Relaxed structures from a DFT study of the aqueous equilibrium [Ru(H2O)6]³⁺ + C3H5O3⁻ ⇌ [Ru(C3H5O3)(H2O)4]²⁺ + 2 H2O; ligand, in any protonation state: L-lactate

They can include metastable forms and fragments. Learned potentials proposed many of the starting structures.

A dissolved species (3 C, 15 H, 8 O and 1 Ru atoms, charge +2, doublet), relaxed in B3LYP-D4 in a continuum of water:
27
pbc="F F F"
Ru 0.083 -1.144 -0.488
O 0.815 0.319 0.508
C 0.044 1.302 1.148
C 0.935 2.067 2.133
C -0.591 2.259 0.14
O -1.398 3.139 0.714
O -0.396 2.244 -1.068
H -0.797 0.847 1.703
H 1.755 2.57 1.597
H 1.364 1.352 2.85
H 0.355 2.817 2.688
O 2.065 -1.827 -0.611
O -1.907 -0.474 -0.315
O -0.197 -2.315 1.195
O -0.58 -2.802 -1.627
O 0.266 -0.046 -2.22
H -1.783 3.735 0.041
H 2.693 -1.173 -0.254
H 2.37 -2.015 -1.516
H -2.543 -1.179 -0.103
H -2.249 -0.047 -1.12
H 0.616 -2.608 1.644
H -0.778 -1.946 1.884
H 0.039 -3.181 -2.274
H -1.437 -2.714 -2.078
H 1.153 -0.081 -2.618
H 0.103 0.902 -1.953

A dissolved species (3 C, 13 H, 7 O and 1 Ru atoms, charge +2, doublet), relaxed in B3LYP-D4 in a continuum of water:
24
pbc="F F F"
Ru -0.433 0.855 0.041
O 0.65 -0.581 -0.975
C 0.307 -1.945 -0.582
C 1.438 -2.593 0.201
C -0.994 -1.909 0.224
O -1.432 -0.735 0.62
O -1.578 -2.947 0.497
H 0.106 -2.499 -1.511
H 1.175 -3.636 0.425
H 1.621 -2.058 1.144
H 2.355 -2.59 -0.407
O -1.64 1.007 -1.597
O -1.627 2.193 1.128
O 0.626 2.52 -0.612
O 0.785 0.695 1.666
H 0.616 3.314 -0.048
H -2.391 1.764 1.553
H 1.656 0.278 1.533
H -2.031 1.877 -1.792
H -1.291 0.645 -2.432
H 1.616 -0.457 -0.991
H 0.916 1.495 2.207
H -1.995 2.926 0.604
H 1.546 2.382 -0.897

A dissolved species (3 C, 15 H, 8 O and 1 Ru atoms, charge +2, doublet), relaxed in B3LYP-D4 in a continuum of water:
27
pbc="F F F"
Ru 1.165 -0.614 -0.338
O 0.104 1.16 -0.768
C -1.209 1.61 -0.408
C -2.295 0.607 -0.784
C -1.204 1.976 1.071
O -0.255 1.848 1.828
O -2.366 2.475 1.453
H -1.374 2.555 -0.949
H -2.187 -0.325 -0.215
H -2.216 0.388 -1.859
H -3.287 1.036 -0.588
O 0.273 -1.678 -1.878
O 1.922 0.441 1.25
O 2.407 -2.26 0.03
O -0.264 -1.465 0.989
O 2.449 0.139 -1.539
H 3.167 -0.492 -1.715
H -0.643 -1.424 -2.089
H 1.192 1.035 1.582
H -0.726 -0.872 1.606
H 1.979 -3.125 -0.104
H 0.349 1.506 -1.643
H -2.339 2.712 2.401
H 2.768 -2.285 0.934
H 0.069 -2.209 1.52
H 0.28 -2.648 -1.788
H 2.241 -0.091 2

A dissolved species (3 C, 15 H, 8 O and 1 Ru atoms, charge +2, doublet), relaxed in B3LYP-D4 in a continuum of water:
27
pbc="F F F"
Ru 0.802 -0.193 1.114
O -1.526 -0.803 -1.083
C -0.963 -0.079 -2.19
C -1.771 1.186 -2.478
C 0.503 0.291 -1.93
O 0.931 0.517 -0.718
O 1.228 0.484 -2.904
H -0.962 -0.738 -3.071
H -2.811 0.91 -2.706
H -1.76 1.857 -1.606
H -1.353 1.717 -3.346
O 0.737 -0.854 3.067
O 1.423 1.693 1.793
O -1.161 0.335 1.24
O 2.763 -0.8 1.064
O 0.275 -2.089 0.411
H 1.397 2.372 1.095
H 0.612 -0.187 3.766
H 3.435 -0.097 1.025
H -1.599 0.031 0.395
H -0.043 -2.692 1.105
H -2.385 -1.171 -1.349
H -1.326 1.289 1.34
H -0.477 -1.964 -0.219
H 0.89 2.048 2.526
H 2.995 -1.461 0.387
H 0.146 -1.601 3.271

A dissolved species (3 C, 13 H, 7 O and 1 Ru atoms, charge +2, doublet), relaxed in B3LYP-D4 in a continuum of water:
24
pbc="F F F"
Ru -0.478 0.837 0.033
O 0.893 -0.434 -0.844
C 0.544 -1.845 -0.707
C 1.496 -2.56 0.238
C -0.908 -1.944 -0.233
O -1.493 -0.84 0.173
O -1.48 -3.025 -0.222
H 0.592 -2.282 -1.716
H 1.244 -3.63 0.268
H 2.528 -2.458 -0.131
H 1.427 -2.146 1.255
O 0.32 0.516 1.879
O -1.968 2.003 0.936
O 0.605 2.603 -0.149
O -1.262 1.151 -1.823
H 1.194 0.087 1.92
H -2.296 2.739 0.388
H -0.715 0.875 -2.581
H 0.408 3.32 0.48
H 1.828 -0.283 -0.617
H -1.619 2.035 -2.022
H -2.756 1.486 1.18
H 1.574 2.532 -0.211
H 0.323 1.262 2.505

A dissolved species (3 C, 15 H, 8 O and 1 Ru atoms, charge +2, doublet), relaxed in B3LYP-D4 in a continuum of water:
27
pbc="F F F"
Ru 0.155 0.71 0.968
O 0.649 -0.122 -0.684
C -0.274 -0.675 -1.607
C 0.213 -0.431 -3.025
C -0.46 -2.153 -1.234
O -1.016 -2.501 -0.198
O 0.044 -3.02 -2.091
H -1.271 -0.217 -1.475
H 1.215 -0.86 -3.177
H -0.479 -0.876 -3.755
H 0.26 0.653 -3.204
O 1.201 -0.725 2.033
O -1.643 -0.339 1.195
O -0.257 1.734 2.775
O 1.972 1.763 0.784
O -0.922 2.181 0.002
H -0.1 -3.934 -1.775
H 0.676 -1.246 2.666
H 1.983 -0.402 2.515
H -1.884 -0.488 2.126
H -1.551 -1.241 0.777
H 0.461 1.801 3.427
H -1.057 1.479 3.264
H 2.382 1.615 -0.087
H 1.888 2.729 0.873
H -1.747 1.878 -0.419
H -0.436 2.686 -0.674

A dissolved species (3 C, 15 H, 8 O and 1 Ru atoms, charge +2, doublet), relaxed in B3LYP-D4 in a continuum of water:
27
pbc="F F F"
Ru -0.218 1.397 0.191
O -0.399 -0.593 1.007
C -0.078 -1.872 0.431
C -0.954 -2.186 -0.775
C 1.421 -1.928 0.173
O 2.239 -1.114 0.57
O 1.759 -3.017 -0.497
H -0.252 -2.623 1.22
H -2.008 -2.11 -0.473
H -0.768 -3.211 -1.122
H -0.761 -1.484 -1.596
O 0.602 0.654 -1.553
O -1.029 2.045 1.99
O 1.702 1.46 1.004
O -0.129 3.194 -0.446
O -2.197 1.295 -0.525
H -1.944 1.759 2.159
H -2.401 1.997 -1.168
H 2.316 2.042 0.524
H 0.782 3.445 -0.681
H 1.541 0.874 -1.689
H -2.403 0.458 -0.977
H 2.73 -3.059 -0.605
H -0.515 1.822 2.786
H 2.059 0.537 0.926
H -1.233 -0.68 1.497
H 0.138 0.898 -2.373

A dissolved species with 12 outer waters (3 C, 37 H, 19 O and 1 Ru atoms, charge +2, doublet), relaxed in B3LYP-D4 in a continuum of water:
60
pbc="F F F"
Ru -1.096 -0.002 0.56
O -0.158 -1.519 -0.492
C -0.87 -2.771 -0.395
C 0.11 -3.931 -0.404
C -1.76 -2.742 0.852
O -1.978 -1.578 1.404
O -2.267 -3.775 1.28
H -1.56 -2.844 -1.254
H -0.434 -4.886 -0.404
H 0.763 -3.892 0.481
H 0.73 -3.885 -1.312
O -2.598 0.069 -0.822
O -2.113 1.399 1.777
O -0.182 1.578 -0.382
O 0.418 -0.109 1.915
H -0.118 2.398 0.171
H -2.183 1.055 2.715
H 1.292 -0.427 1.521
H -3.305 0.742 -0.612
H -2.329 0.173 -1.783
H 0.093 -1.327 -1.453
H 0.643 0.721 2.417
H -1.608 2.251 1.821
H 0.72 1.35 -0.768
O 3.621 -3.238 0.578
H 3.046 -3.736 -0.024
H 4.507 -3.314 0.191
O -0.371 3.441 1.529
H -0.434 4.407 1.556
H 0.336 3.168 2.164
O -3.661 -0.999 -4.907
H -3.623 -0.783 -5.852
H -4.581 -0.824 -4.653
O -4.349 1.8 0.169
H -4.363 2.689 -0.218
H -3.712 1.853 0.914
O 0.469 -0.905 -2.94
H 0.612 -1.644 -3.551
H -0.364 -0.457 -3.236
O 1.411 2.129 3.037
H 1.536 2.211 3.995
H 2.317 2.063 2.639
O 2.069 0.742 -1.382
H 2.789 1.404 -1.517
H 1.823 0.311 -2.222
O 3.743 1.722 1.667
H 3.538 0.779 1.449
H 4.565 1.703 2.18
O 3.967 2.639 -0.987
H 3.987 2.383 -0.036
H 4.875 2.515 -1.301
O -2.293 0.354 4.203
H -1.632 -0.354 4.27
H -2.078 0.961 4.929
O 2.726 -0.662 0.833
H 2.546 -0.304 -0.071
H 3.063 -1.584 0.722
O -1.894 0.333 -3.357
H -2.548 -0.112 -3.96
H -1.851 1.259 -3.642

A dissolved species with 12 outer waters (3 C, 39 H, 20 O and 1 Ru atoms, charge +2, doublet), relaxed in B3LYP-D4 in a continuum of water:
63
pbc="F F F"
Ru 0.288 -0.864 0.318
O 1.141 0.604 1.286
C 0.441 1.698 1.82
C 1.355 2.469 2.78
C -0.059 2.638 0.721
O -0.97 3.478 1.128
O 0.378 2.61 -0.434
H -0.454 1.363 2.37
H 2.249 2.833 2.25
H 1.671 1.798 3.591
H 0.827 3.326 3.221
O 2.218 -1.734 0.125
O -1.627 -0.03 0.528
O -0.012 -1.891 2.063
O -0.519 -2.421 -0.804
O 0.525 0.151 -1.484
H -1.307 4.125 0.391
H 2.848 -1.351 0.788
H 2.582 -1.549 -0.778
H -2.328 -0.712 0.685
H -1.944 0.443 -0.288
H 0.795 -2.35 2.437
H -0.787 -2.534 2.087
H 0.097 -2.891 -1.427
H -1.34 -2.186 -1.315
H 1.322 -0.16 -1.979
H 0.632 1.109 -1.263
O -3.586 -1.927 0.546
H -3.516 -1.976 -0.435
H -4.503 -1.686 0.746
O 2.207 -2.88 3.157
H 2.766 -2.098 2.949
H 2.585 -3.602 2.629
O 3.342 -0.525 2.227
H 4.149 0.01 2.256
H 2.588 0.09 2.015
O -2.067 -3.522 2.136
H -1.869 -4.365 1.699
H -2.7 -3.058 1.534
O 2.566 -1.3 -2.492
H 2.191 -2.188 -2.7
H 3.352 -1.18 -3.044
O -0.424 7.375 -0.651
H 0.521 7.211 -0.795
H -0.671 8.004 -1.348
O -1.271 3.184 -2.553
H -0.547 3.043 -1.901
H -0.845 3.25 -3.421
O -1.927 5.079 -0.616
H -1.806 4.609 -1.469
H -1.38 5.901 -0.679
O 2.257 -4.515 0.049
H 1.517 -4.887 0.553
H 2.234 -3.551 0.241
O -2.776 -1.683 -2.055
H -2.765 -0.7 -2.136
H -3.051 -2.035 -2.915
O 1.269 -3.697 -2.37
H 1.677 -4.191 -1.615
H 0.975 -4.361 -3.011
O -2.709 1.032 -1.709
H -2.213 1.782 -2.124
H -3.592 1.383 -1.514
